Relaxed point defects in In7AlAs8 (F-43m)

Each is one defect in a periodic cell, named by the atoms that it adds and removes. Nearby atoms may have rearranged, and its site needn't be the most stable one. Unless it was free, the lattice is the bulk crystal's, which may come from another functional.

Zn in place of one In atom (Al8As64In55Zn, charge -1), relaxed in r2SCAN+rVV10:
128
Lattice="-12.0546 0 12.0546 0 12.0546 12.0546 -12.0546 12.0546 0" pbc="T T T"
Zn -0.007 0.009 0.007
In -2.971 2.972 0.026
In -6.03 6.03 0.005
In -9.086 9.085 0.022
As -1.422 1.409 1.424
As -10.654 10.641 1.406
As -4.514 4.511 1.496
As -7.551 7.545 1.498
In -2.975 0.017 2.978
In -6.027 3.015 3.018
In -0.02 2.972 2.969
In -9.04 6.022 3.016
In -3.017 6.023 3.017
In -6.028 9.039 3.015
In -12.031 9.082 2.973
In -9.089 12.024 2.969
As -4.513 1.496 4.515
As -1.495 4.508 4.511
As -10.559 7.541 4.51
As -7.545 10.559 4.51
As -7.47 4.582 4.592
As -4.583 7.47 4.583
As -13.492 10.613 4.58
As -10.609 13.497 4.57
In -6.032 0.002 6.032
In -9.042 3.011 6.03
In -3.016 3.016 6.028
In -12.053 6.025 6.031
Al -6.032 6.034 6.029
In -0.005 6.029 6.028
In -9.04 9.039 6.026
In -3.016 9.038 6.029
Al -12.055 12.064 6.015
In -6.028 12.051 6.028
As -7.55 1.493 7.55
As -10.561 4.506 7.546
As -4.593 4.584 7.468
As -13.566 7.535 7.534
As -7.477 7.47 7.477
As -1.499 7.543 7.549
As -16.575 10.543 7.53
As -10.616 10.615 7.461
As -4.51 10.56 7.546
As -13.501 13.498 7.47
As -7.534 13.565 7.535
As -10.545 16.576 7.531
In -9.042 6.02 9.043
In -3.018 6.022 9.04
In -12.041 9.038 9.037
In -6.026 9.039 9.041
In -9.037 12.04 9.038
In -15.072 12.06 9.039
In -18.082 15.065 9.041
In -12.063 15.071 9.039
In -9.047 18.095 9.048
In -9.086 0.008 9.083
In -12.032 2.967 9.089
In -0.022 9.083 9.084
In -2.968 12.025 9.09
As -16.574 7.532 10.542
As -13.56 10.545 10.547
As -10.545 13.561 10.545
As -7.531 16.575 10.544
As -10.638 1.404 10.641
As -7.544 4.505 10.56
As -13.496 4.575 10.617
As -10.61 7.466 10.611
As -4.51 7.542 10.559
As -19.529 10.608 10.616
As -7.462 10.613 10.617
As -16.641 13.495 10.612
As -4.568 13.498 10.611
As -13.494 16.643 10.616
As -10.61 19.535 10.609
As -1.406 10.639 10.653
In -9.086 2.968 12.033
In -9.036 9.038 12.044
In -2.974 9.085 12.033
In -15.071 15.069 12.045
Al -12.058 6.023 12.055
In -6.03 6.026 12.053
In -15.072 9.039 12.063
Al -18.097 12.06 12.056
In -12.056 12.055 12.055
Al -6.018 12.065 12.055
In -9.04 15.073 12.063
Al -12.057 18.102 12.054
As -10.616 4.579 13.494
As -13.503 7.466 13.502
As -16.649 10.613 13.493
As -4.58 10.617 13.492
As -19.539 13.496 13.504
As -7.472 13.499 13.502
As -10.619 16.645 13.492
As -13.501 19.536 13.5
As -7.532 7.536 13.567
As -10.548 10.546 13.56
As -13.564 13.562 13.565
As -16.576 16.576 13.563
In -12.063 9.038 15.071
In -15.071 12.04 15.07
In -9.04 12.06 15.072
In -18.096 15.064 15.063
In -12.043 15.07 15.07
In -21.097 18.062 15.061
In -15.063 18.097 15.062
In -18.058 21.102 15.061
As -10.542 7.53 16.573
As -7.53 10.542 16.574
As -13.496 10.61 16.647
As -10.612 13.495 16.642
As -16.574 13.563 16.574
As -19.521 16.639 16.643
As -13.563 16.576 16.574
As -16.636 19.524 16.637
Al -12.06 12.06 18.094
In -21.1 15.061 18.064
In -15.063 15.064 18.096
Al -18.084 18.09 18.082
In -21.099 21.1 18.095
In -15.06 21.101 18.061
As -10.619 10.609 19.525
As -13.504 13.497 19.54
As -16.644 16.641 19.519
As -19.529 19.524 19.529
In -18.061 15.062 21.1
In -15.062 18.061 21.098
In -18.095 21.1 21.099

One interstitial H atom (Al4As32HIn28, charge +1), relaxed in r2SCAN+rVV10:
65
Lattice="0 12.0546 0 -12.0546 0 0 0 0 12.0546" pbc="T T T"
Al -6.035 0.022 0.008
In -9.023 3.093 0.014
Al -0.011 6.044 0.01
In -3.052 9.066 0.024
H -11.067 11.035 0.523
As -7.457 1.506 1.425
As -1.471 7.49 1.433
As -4.507 4.539 1.53
As -10.607 4.629 1.453
As -7.456 7.49 1.549
As -4.602 10.638 1.455
As -1.546 1.576 1.596
As -10.313 10.346 1.669
In -8.992 0.128 3.039
In -12.017 3.09 3.05
In -6.032 3.052 3.032
In -9.038 6.046 3.036
In -3.028 6.075 3.035
In -0.084 9.02 3.045
In -6.002 9.062 3.044
In -3.06 12.053 3.045
As -4.536 1.539 4.545
As -1.515 4.567 4.535
As -10.552 7.567 4.526
As -7.543 10.582 4.512
As -10.628 1.471 4.602
As -7.474 4.608 4.602
As -4.593 7.486 4.622
As -1.459 10.639 4.593
In -6.05 0.025 6.032
Al -0.014 0.023 6.037
In -9.032 3.033 6.028
In -3.011 3.048 6.041
In -0.007 6.072 6.037
In -9.04 9.076 6.029
In -3.008 9.051 6.036
Al -6.036 6.043 6.053
As -1.441 1.477 7.474
As -10.529 4.571 7.514
As -4.576 4.612 7.482
As -7.476 7.509 7.466
As -10.61 10.645 7.464
As -4.533 10.568 7.516
As -7.533 1.533 7.555
As -1.491 7.574 7.564
In -3.055 0.05 9.004
In -6.001 3.039 9.046
In -12.051 3.085 9.002
In -3.005 6.05 9.044
In -9.039 6.08 9.034
In -12.003 9.076 9.047
In -6.029 9.066 9.031
In -9.035 12.051 9.032
As -10.507 1.584 10.515
As -7.524 4.56 10.528
As -4.526 7.556 10.543
As -1.558 10.548 10.515
As -4.589 1.462 10.631
As -1.44 4.605 10.615
As -10.615 7.482 10.632
As -7.461 10.632 10.612
In -0.323 0.359 11.774
In -5.99 6.015 12.049
In -8.895 8.926 12.011
In -3.028 3.057 12.052

One interstitial H atom (Al4As32HIn28, charge -1), loosely relaxed in r2SCAN+rVV10:
65
Lattice="0 12.0546 0 -12.0546 0 0 0 0 12.0546" pbc="T T T"
In -3.014 9.056 0.009
As -7.475 1.432 1.404
As -10.628 4.589 1.424
As -1.451 7.463 1.427
As -4.587 10.633 1.432
As -1.521 1.525 1.505
As -4.54 4.543 1.503
As -7.551 7.551 1.501
As -10.561 10.561 1.498
In -9.065 0.045 2.999
In -3.036 0.02 3.018
In -6.067 3.036 3.004
In -0.007 3.039 3.016
In -9.105 6.062 2.992
In -3.065 6.073 3.047
In -6.056 9.1 2.995
In -0.031 9.051 2.993
As -4.543 1.524 4.518
As -1.517 4.542 4.517
As -7.598 4.551 4.509
As -10.573 7.576 4.529
As -7.581 10.576 4.516
As -10.647 1.446 4.587
As -4.58 7.599 4.563
As -1.451 10.63 4.568
H -4.688 4.666 4.677
Al -5.636 5.614 5.622
In -6.031 0.002 6.01
In -9.083 3.018 6.022
In -3.038 3.048 6.036
In -0.003 6.032 6.02
In -3.009 9.097 6.041
Al -12.051 12.034 6.025
In -8.977 8.987 6.075
As -7.335 7.346 7.313
As -1.433 1.437 7.446
As -7.536 1.527 7.524
As -10.548 4.55 7.55
As -1.516 7.548 7.536
As -10.588 10.597 7.455
As -4.529 4.552 7.587
As -4.536 10.574 7.559
In -9.044 0.006 9.026
In -3.019 0.047 9.04
In -0.015 3.02 9.017
In -8.984 6.126 8.967
In -6.093 8.983 8.955
In -12.04 9.055 9.035
In -6.036 3.016 9.074
In -3.007 6.06 9.092
As -10.562 1.513 10.538
As -7.569 4.55 10.532
As -1.517 10.562 10.535
As -4.6 1.444 10.634
As -1.44 4.586 10.611
As -10.61 7.468 10.596
As -4.548 7.575 10.555
As -7.474 10.592 10.565
In -0.017 0.014 12.047
In -9.045 3.023 12.046
In -6.04 6.034 12.04
Al -0.003 6.029 12.04
In -9.053 9.058 12.027
Al -6.046 12.031 12.028
In -3.032 3.041 12.051

One interstitial O atom (Al4As32In28O, charge -2), loosely relaxed in r2SCAN+rVV10:
65
Lattice="0 12.0546 0 -12.0546 0 0 0 0 12.0546" pbc="T T T"
In -9.104 3.067 0.021
Al -0.019 6.021 0.003
In -3.059 9.101 0.007
As -7.492 1.476 1.393
As -1.519 1.528 1.369
As -1.472 7.494 1.392
As -10.736 4.528 1.497
As -4.536 4.538 1.487
As -7.551 7.545 1.503
As -10.563 10.566 1.487
As -4.547 10.721 1.463
In -8.992 0.001 2.976
In -6.085 3.044 2.983
In -9.102 6.002 2.958
In -3.042 6.093 2.984
In -0.001 9.002 2.975
In -5.989 9.089 2.953
In -2.857 0.168 3.152
In -0.165 2.83 3.194
As -4.643 1.527 4.498
As -1.519 4.655 4.497
As -10.523 7.551 4.51
As -7.536 10.521 4.502
As -1.482 10.463 4.537
As -10.453 1.45 4.571
O -1.471 1.47 4.552
As -7.493 4.631 4.552
As -4.639 7.478 4.567
Al -0.45 0.44 5.583
In -2.858 2.872 5.857
In -6.08 0.012 6.015
In -8.997 3.047 6.022
Al -6.049 6.034 6.026
In -0.009 6.093 6.021
In -3.047 9.003 6.013
In -9.107 9.122 6.068
As -10.742 10.756 7.325
As -4.549 4.561 7.358
As -7.5 7.503 7.448
As -10.563 4.537 7.515
As -4.533 10.566 7.513
As -7.538 1.524 7.558
As -1.482 1.486 7.615
As -1.511 7.563 7.558
In -5.99 3.07 8.99
In -3.06 6.017 8.977
In -9.05 6.054 9.031
In -11.972 9.108 8.97
In -6.048 9.056 9.025
In -9.106 12.011 8.959
In -3.047 0.01 9.076
In -0.003 3.049 9.077
As -10.524 1.515 10.527
As -7.551 4.52 10.533
As -4.53 7.546 10.533
As -1.511 10.519 10.514
As -4.64 1.457 10.602
As -1.473 4.633 10.584
As -10.64 7.474 10.602
As -7.502 10.63 10.58
Al -6.05 -0.001 12.047
In -0.01 0.004 11.985
In -3.043 3.041 11.984
In -6.053 6.047 12.031
In -9.054 9.047 12.025

One interstitial O atom (Al4As32In28O), loosely relaxed in r2SCAN+rVV10:
65
Lattice="0 12.0546 0 -12.0546 0 0 0 0 12.0546" pbc="T T T"
In 0 0 0.004
Al -12.039 6.015 0.025
In -6.005 6.039 0.009
In -2.984 9.063 0.04
As -7.513 1.335 1.332
As -10.598 4.567 1.434
As -1.52 1.505 1.504
As -4.521 4.522 1.527
As -1.435 7.457 1.458
As -7.503 7.567 1.507
As -10.557 10.522 1.495
As -4.557 10.633 1.461
In -6.053 2.869 2.845
In -0.005 3.012 2.997
In -3.017 6.048 3.044
In -9.087 6.097 2.955
In -0.011 9.039 3.024
In -5.991 9.068 3.028
In -9.057 12.035 3
In -3.016 0.028 3.055
As -7.821 4.195 4.259
As -10.73 1.325 4.546
As -4.534 1.567 4.535
As -1.485 4.535 4.522
As -10.532 7.565 4.55
As -7.515 10.575 4.52
As -4.563 7.506 4.611
As -1.472 10.585 4.587
O -6.634 4.785 5.452
In -6.016 0.028 6.031
In -9.222 2.85 6.019
In -12.042 6.04 6.038
In -9.001 9.071 6.046
In -3.008 9.05 6.048
Al -0.05 11.988 6.041
In -3.003 3.064 6.051
Al -5.836 6.103 6.209
As -1.446 1.441 7.456
As -7.527 1.548 7.522
As -10.538 4.518 7.533
As -7.444 7.502 7.492
As -10.582 10.627 7.479
As -4.512 10.573 7.545
As -4.417 4.643 7.611
As -1.474 7.56 7.556
In -9.005 0.019 9.038
In 0 3.004 9.027
In -5.984 3.059 9.015
In -9.01 6.039 9.035
In -6.009 9.047 9.047
In -3.004 0.03 9.053
In -12.002 9.058 9.054
In -2.89 6.065 9.162
As -10.549 1.499 10.543
As -7.506 4.533 10.548
As -1.499 10.551 10.546
As -4.604 1.443 10.608
As -10.605 7.445 10.62
As -4.492 7.563 10.583
As -7.464 10.59 10.587
As -1.387 4.55 10.663
In -9.032 3.018 12.021
In -3.031 3.013 12.046
In -9.034 9.037 12.031
Al -6.012 11.995 12.014

One interstitial S atom (Al4As32In28S, charge -2), loosely relaxed in r2SCAN+rVV10:
65
Lattice="0 12.0546 0 -12.0546 0 0 0 0 12.0546" pbc="T T T"
In -6.037 5.999 0.022
Al -0.023 6.007 0.018
In -0.027 12.045 0.021
Al -5.914 0.114 0.221
As -10.595 4.595 1.431
As -1.436 7.488 1.43
As -7.504 1.475 1.516
As -1.518 1.52 1.516
As -4.507 4.507 1.517
As -7.555 7.545 1.492
As -10.535 10.527 1.491
As -4.552 10.58 1.52
In -12.03 3.045 2.977
In -6.042 3.005 3.016
In -9.044 6.05 3.038
In -2.982 6.05 2.978
In -12.031 9.036 3.035
In -3.017 12.039 3.019
In -6.048 9.012 3.053
In -9.071 12.035 3.053
As -4.524 1.503 4.521
As -7.502 4.504 4.548
As -1.521 4.504 4.501
As -10.672 1.464 4.561
As -4.563 7.41 4.559
As -10.535 7.547 4.601
As -7.572 10.511 4.577
As -1.519 10.577 4.55
Al -0.222 0.112 5.913
Al -5.912 5.801 5.908
In -9.07 2.97 6.045
In -3.02 3.006 6.041
In -0.028 5.998 6.029
In -3.056 9.011 6.045
In -6.031 12.05 6.028
In -9.038 9.045 6.237
As -7.242 7.233 7.234
As -10.844 10.84 7.244
As -1.52 1.474 7.501
As -4.55 4.508 7.5
As -7.571 1.447 7.569
As -10.536 4.533 7.552
As -1.495 7.544 7.551
As -4.58 10.51 7.569
S -8.847 9.227 8.849
In -12.03 2.987 9.042
In -3.038 6.05 9.043
In -8.97 6.165 8.964
In -6.239 9.04 9.029
In -11.924 9.112 8.965
In -9.031 11.84 9.039
In -6.046 2.973 9.066
In -3.058 12.036 9.069
As -10.532 1.422 10.531
As -7.557 4.533 10.53
As -4.604 7.546 10.53
As -1.498 10.526 10.532
As -1.432 4.592 10.592
As -4.563 1.467 10.671
As -10.665 7.419 10.66
As -7.237 10.836 10.844
In -8.968 9.112 11.916
In -9.046 2.989 12.028
In -2.981 3.046 12.029
In -3.043 9.037 12.028

One interstitial S atom (Al4As32In28S), loosely relaxed in r2SCAN+rVV10:
65
Lattice="0 12.0546 0 -12.0546 0 0 0 0 12.0546" pbc="T T T"
In -3.042 3.007 0.004
Al -12.029 6.005 0.038
In -5.991 6.042 0.002
In -12.053 12.052 0.011
In -2.975 9.062 0.051
As -7.528 1.282 1.285
As -10.592 4.566 1.442
As -1.525 1.498 1.505
As -4.53 4.525 1.538
As -1.44 7.44 1.464
As -7.482 7.578 1.503
As -10.561 10.506 1.496
As -4.546 10.641 1.453
In -6.064 2.821 2.78
In -9.091 6.142 2.94
In -0.008 3.006 2.996
In -0.012 9.02 3.022
In -5.993 9.1 3.023
In -9.07 12.035 2.997
In -3.011 0.018 3.065
In -3.019 6.036 3.065
As -8.01 4.06 4.062
As -10.774 1.286 4.542
As -4.532 1.567 4.515
As -1.479 4.53 4.533
As -7.512 10.597 4.522
As -10.531 7.568 4.564
As -4.538 7.557 4.603
As -1.464 10.571 4.579
S -6.389 4.302 5.615
In -6.012 0.053 6.036
In -9.269 2.815 6.013
In -12.04 6.038 6.049
In -9.008 9.102 6.04
In -3.026 3.082 6.058
In -2.99 9.078 6.065
Al -0.072 11.972 6.05
Al -5.737 6.261 6.302
As -1.458 1.443 7.449
As -7.545 1.549 7.532
As -10.527 4.519 7.533
As -7.459 7.535 7.505
As -10.59 10.632 7.488
As -4.507 10.593 7.549
As -1.461 7.569 7.563
As -4.341 4.682 7.695
In -9 0.009 9.044
In -12.049 2.993 9.017
In -5.977 3.072 9.003
In -8.994 6.026 9.041
In -5.994 9.059 9.048
In -2.992 0.037 9.067
In -11.989 9.056 9.065
In -2.812 6.087 9.234
As -10.553 1.489 10.538
As -4.605 1.444 10.606
As -7.498 4.528 10.557
As -10.599 7.431 10.622
As -4.479 7.571 10.586
As -1.489 10.547 10.552
As -7.465 10.571 10.582
As -1.355 4.521 10.696
In -9.037 3.008 12.019
In -9.036 9.028 12.031
Al -6.007 11.971 11.988

One interstitial S atom (Al4As32In28S, charge -1, atomic moments summing to 0.6 μB), loosely relaxed in r2SCAN+rVV10:
65
Lattice="0 12.0546 0 -12.0546 0 0 0 0 12.0546" pbc="T T T"
In -6.045 5.996 0.029
Al 0.001 6.046 0.014
In -0.021 12.042 0.016
Al -5.982 0.103 0.201
As -10.602 4.603 1.436
As -1.435 7.503 1.437
As -7.52 1.486 1.531
As -1.512 1.52 1.51
As -4.51 4.507 1.518
As -7.55 7.538 1.509
As -10.543 10.53 1.503
As -4.569 10.598 1.5
In -12.036 3.042 2.986
In -6.04 3.016 3.026
In -9.041 6.037 3.037
In -2.976 6.041 2.975
In -6.033 9.017 3.038
In -12.046 9.051 3.043
In -3.012 12.045 3.009
In -9.083 12.042 3.054
As -4.525 1.499 4.517
As -1.525 4.503 4.509
As -10.672 1.462 4.58
As -7.487 4.537 4.579
As -4.549 7.431 4.557
As -10.569 7.515 4.577
As -7.549 10.528 4.55
As -1.492 10.613 4.574
Al -5.867 5.831 5.915
In -6.03 0.002 6.028
Al -0.214 0.149 5.979
In -9.068 2.982 6.038
In -3.035 3.011 6.036
In -0.039 5.99 6.049
In -3.032 9.025 6.03
In -9.054 9.042 6.097
As -7.293 7.211 7.279
As -10.831 10.799 7.28
As -1.544 1.499 7.53
As -4.556 4.52 7.516
As -4.559 10.522 7.547
As -7.559 1.467 7.554
As -10.558 4.507 7.552
As -1.511 7.539 7.551
S -8.722 9.195 8.63
In -8.988 6.074 8.984
In -6.137 9.036 9.032
In -11.971 9.095 8.973
In -9.023 11.879 9.006
In -12.046 2.994 9.072
In -6.047 2.971 9.075
In -3.023 6.039 9.06
In -3.062 12.033 9.082
As -10.533 1.423 10.53
As -1.505 10.525 10.541
As -7.555 4.509 10.557
As -1.427 4.603 10.621
As -10.627 7.45 10.623
As -4.584 7.526 10.554
As -4.588 1.447 10.675
As -7.303 10.777 10.801
In -9.068 2.986 12.044
In -2.995 3.033 12.03
In -3.044 9.043 12.043
In -8.986 9.087 11.971

One interstitial P atom (Al4As32In28P, charge -3), loosely relaxed in r2SCAN+rVV10:
65
Lattice="0 12.0546 0 -12.0546 0 0 0 0 12.0546" pbc="T T T"
In -0.025 0.003 0.022
In -6.032 6.004 0.02
Al -0.088 5.946 0.078
Al -5.892 0.141 0.24
As -10.598 4.571 1.449
As -7.503 1.484 1.516
As -1.527 1.52 1.525
As -4.509 4.504 1.521
As -1.455 7.491 1.451
As -7.568 7.569 1.452
As -10.517 10.518 1.454
As -4.548 10.58 1.515
In -12.03 3.032 2.992
In -6.047 2.999 3.023
In -9.04 6.07 3.019
In -2.992 6.05 2.986
In -12.009 9.046 3.026
In -6.063 9.015 3.042
In -9.067 12.021 3.043
In -3.026 12.027 3.025
As -4.531 1.492 4.53
As -7.503 4.51 4.535
As -1.527 4.501 4.502
As -1.514 10.579 4.544
As -10.658 1.466 4.561
As -4.559 7.422 4.553
As -10.521 7.558 4.605
As -7.59 10.493 4.589
Al -0.239 0.132 5.894
Al -5.888 5.781 5.878
In -3.022 2.997 6.047
In -0.026 6.002 6.023
In -6.045 12.035 6.043
In -9.064 2.985 6.057
In -3.044 9.013 6.056
In -9.034 9.025 6.299
As -7.19 7.205 7.196
As -10.867 10.87 7.201
As -1.513 1.482 7.502
As -4.544 4.508 7.494
As -7.588 1.438 7.586
As -10.515 4.572 7.561
As -1.46 7.563 7.562
As -4.587 10.494 7.586
P -8.903 9.162 8.911
In -12.009 3.001 9.035
In -3.034 6.069 9.031
In -8.978 6.283 8.973
In -6.297 9.037 9.038
In -11.814 9.1 8.979
In -9.042 11.779 9.037
In -6.059 2.984 9.064
In -3.045 12.024 9.066
As -10.52 1.417 10.516
As -7.567 4.57 10.512
As -4.609 7.56 10.519
As -1.46 10.518 10.516
As -1.457 4.574 10.589
As -4.559 1.471 10.659
As -10.75 7.334 10.747
As -7.197 10.886 10.864
In -8.977 9.109 11.796
In -9.037 2.998 12.008
In -2.992 3.037 12.03
In -3.032 9.046 12.009

One interstitial P atom (Al4As32In28P, charge -1), loosely relaxed in r2SCAN+rVV10:
65
Lattice="0 12.0546 0 -12.0546 0 0 0 0 12.0546" pbc="T T T"
In -12.037 0.023 0.01
In -3.041 2.989 0.021
In -6.023 6.049 0.003
In -2.979 9.044 0.018
In -8.971 3.034 0.098
As -7.351 1.418 1.443
As -10.667 4.607 1.391
As -1.399 7.482 1.439
As -4.532 10.617 1.433
As -1.498 1.508 1.529
As -4.493 4.576 1.525
As -7.497 7.603 1.499
As -10.514 10.587 1.521
In -9.169 6.225 2.916
In -9.007 0.082 3.021
In -12.007 3.007 3.036
In -2.969 6.076 3.04
In -12.023 9.062 3.006
In -5.984 9.105 3.019
In -2.939 11.986 3.037
In -5.893 3.045 3.085
As -8.366 3.992 3.761
As -4.423 1.429 4.529
As -1.493 4.515 4.535
As -7.517 10.584 4.526
As -10.728 1.304 4.628
As -4.544 7.537 4.582
As -10.564 7.607 4.589
As -1.444 10.523 4.605
P -6.586 4.109 5.399
In -6.021 0.039 6.044
In -9.172 2.951 6.036
In -0.007 6.033 6.041
In -3.006 3.01 6.065
Al -5.856 6.118 6.11
In -9.01 9.106 6.07
In -3.022 9.052 6.075
Al -0.052 11.951 6.059
As -1.407 1.43 7.487
As -7.433 7.504 7.466
As -10.593 10.623 7.527
As -7.57 1.505 7.552
As -10.531 4.557 7.559
As -4.437 4.621 7.579
As -1.497 7.546 7.571
As -4.508 10.589 7.564
In -5.996 3.039 8.995
In -8.98 6.057 9.048
In -5.999 9.038 9.04
In -2.984 0.034 9.074
In -12.001 2.982 9.055
In -2.912 6.011 9.145
In -12.012 9.033 9.063
In -8.997 12.044 9.093
As -4.602 1.437 10.614
As -10.482 1.521 10.606
As -7.506 4.519 10.558
As -1.412 4.516 10.645
As -10.596 7.451 10.63
As -4.484 7.54 10.568
As -7.439 10.569 10.611
As -1.474 10.553 10.559
Al -0.025 6.001 12.029
In -9.048 9.064 12.045
Al -6.016 12.002 12.039

One interstitial P atom (Al4As32In28P, charge +1), relaxed in r2SCAN+rVV10:
65
Lattice="0 12.0546 0 -12.0546 0 0 0 0 12.0546" pbc="T T T"
In -9.104 2.946 0.047
In -3.114 8.936 0.098
As -1.354 7.49 1.426
As -4.559 10.697 1.424
As -7.479 1.431 1.453
As -1.492 1.537 1.483
As -4.564 4.525 1.549
As -10.619 4.571 1.454
As -10.512 10.557 1.484
As -7.527 7.481 1.553
P -5.31 6.745 2.389
In -9.066 0.034 3.025
In -2.981 0.051 3.01
In -12.016 2.982 3.024
In -6.062 2.981 3.046
In -2.741 5.99 3.033
In -11.998 9.066 3.01
In -6.057 9.311 3.03
In -9.07 5.983 3.051
As -4.543 1.475 4.537
As -10.576 7.503 4.539
As -1.417 10.63 4.539
As -10.631 1.418 4.618
As -1.471 4.411 4.61
As -7.496 4.551 4.603
As -4.658 7.391 4.615
As -7.637 10.578 4.61
In -9.054 2.991 6.026
In -2.974 9.073 5.971
In -3.065 2.954 6.086
Al -6.088 5.962 6.089
In -0.003 6.002 6.064
In -9.094 8.983 6.085
In -6.043 12.045 6.061
Al -0.015 12.031 6.05
As -1.456 1.408 7.498
As -7.554 1.488 7.543
As -10.556 4.493 7.543
As -4.593 4.564 7.498
As -7.485 7.456 7.499
As -1.514 7.55 7.512
As -4.495 10.535 7.511
As -10.639 10.59 7.5
In -6.019 2.97 9.026
In -0.011 2.987 9.043
In -9.079 6.03 9.029
In -3 6.026 9.011
In -6.023 9.051 9.009
In -9.063 12.038 9.045
In -0.025 9.039 9.077
In -3.008 12.026 9.076
As -7.651 4.397 10.486
As -4.545 7.505 10.511
As -10.596 1.454 10.563
As -4.565 1.462 10.62
As -1.412 4.62 10.582
As -10.588 7.484 10.622
As -1.593 10.457 10.612
As -7.429 10.637 10.582
In -6.113 5.937 11.834
Al -6.027 0.039 12.039
In -2.967 3.049 12.005
Al -12.011 6.023 12.04
In -8.999 9.083 12.007
In -0.056 11.993 12.045

One interstitial P atom (Al4As32In28P, charge -2, atomic moments summing to 0.5 μB), loosely relaxed in r2SCAN+rVV10:
65
Lattice="0 12.0546 0 -12.0546 0 0 0 0 12.0546" pbc="T T T"
In -6.032 5.999 0.026
In 0.001 12.052 0.002
Al -0.097 5.998 0.071
Al -5.983 0.168 0.235
As -10.629 4.591 1.445
As -7.547 1.514 1.539
As -1.507 1.513 1.504
As -4.511 4.499 1.523
As -1.473 7.516 1.466
As -7.555 7.55 1.475
As -10.52 10.512 1.464
As -4.58 10.616 1.491
In -12.035 3.02 3
In -6.05 3.007 3.031
In -2.995 6.04 2.991
In -9.057 6.061 3.014
In -6.048 9.027 3.027
In -12.024 9.057 3.036
In -3.01 12.038 3.005
In -9.089 12.025 3.051
As -4.518 1.497 4.516
As -7.519 4.52 4.54
As -1.524 4.501 4.507
As -4.563 7.434 4.549
As -10.677 1.446 4.592
As -10.533 7.551 4.593
As -7.566 10.515 4.565
As -1.5 10.601 4.565
Al -5.901 5.8 5.854
Al -0.226 0.121 5.979
In -3.03 3.008 6.045
In -0.025 6.001 6.026
In -3.037 9.02 6.04
In -6.031 12.052 6.026
In -9.078 2.987 6.052
In -9.012 9.028 6.209
As -7.215 7.208 7.218
As -10.823 10.804 7.278
As -1.532 1.499 7.529
As -4.567 4.53 7.484
As -1.485 7.547 7.548
As -7.562 1.464 7.558
As -10.533 4.557 7.562
As -4.563 10.517 7.561
P -8.731 9.067 8.816
In -3.033 6.053 9.032
In -8.972 6.201 8.977
In -6.176 9.035 9.036
In -11.885 9.062 8.992
In -8.986 11.809 9.002
In -12.022 3.005 9.06
In -6.052 2.992 9.064
In -3.052 12.031 9.083
As -10.502 1.418 10.498
As -7.562 4.554 10.531
As -4.586 7.541 10.54
As -1.473 10.521 10.525
As -1.459 4.585 10.603
As -4.59 1.46 10.668
As -10.719 7.361 10.712
As -7.252 10.839 10.84
In -8.974 9.071 11.861
In -9.074 3.016 12.017
In -2.999 3.026 12.033
In -3.044 9.065 12.026

One interstitial P atom (Al4As32In28P, atomic moments summing to 0.5 μB), loosely relaxed in r2SCAN+rVV10:
65
Lattice="0 12.0546 0 -12.0546 0 0 0 0 12.0546" pbc="T T T"
In -12.044 0.012 0.013
In -9.002 3.033 0.036
In -3.015 3.008 0.018
In -6.02 6.033 0.02
In -2.979 9.05 0.024
As -7.431 1.354 1.363
As -10.658 4.609 1.377
As -4.54 10.617 1.446
As -1.49 1.514 1.526
As -4.507 4.544 1.542
As -1.423 7.475 1.456
As -7.494 7.593 1.504
As -10.53 10.56 1.516
In -5.934 2.87 2.937
In -9.2 6.232 2.894
In -9.023 0.036 3.017
In -12.007 3.022 3.017
In -2.986 6.056 3.048
In -12.045 9.059 3.016
In -5.979 9.081 3.032
In -2.955 12.017 3.027
As -8.261 4.024 3.795
As -4.441 1.464 4.54
As -1.475 4.525 4.53
As -7.504 10.585 4.525
As -10.702 1.337 4.606
As -4.554 7.508 4.606
As -10.56 7.607 4.592
As -1.443 10.564 4.6
P -6.605 4.138 5.393
In -6.001 0.019 6.048
In -12.052 6.038 6.048
In -9.144 2.876 6.092
In -2.989 3.042 6.06
In -2.999 9.047 6.058
In -9.004 9.114 6.061
Al -0.048 11.992 6.062
Al -5.876 6.162 6.208
As -1.421 1.452 7.484
As -10.512 4.548 7.542
As -7.462 7.529 7.507
As -10.59 10.638 7.506
As -7.514 1.49 7.588
As -4.434 4.637 7.591
As -1.479 7.553 7.57
As -4.492 10.57 7.562
In -12.014 3.008 9.045
In -5.959 3.041 9.039
In -2.979 0.031 9.066
In -2.915 6.044 9.148
In -9.001 6.053 9.067
In -5.989 9.045 9.06
In -12.003 9.051 9.058
In -9.018 12.051 9.093
As -4.575 1.435 10.63
As -10.519 1.518 10.586
As -7.499 4.523 10.555
As -1.409 4.544 10.638
As -10.604 7.462 10.632
As -4.493 7.541 10.59
As -7.449 10.575 10.602
As -1.478 10.552 10.558
Al -0.033 6.025 12.034
In -9.038 9.057 12.044
Al -6 11.983 12.015
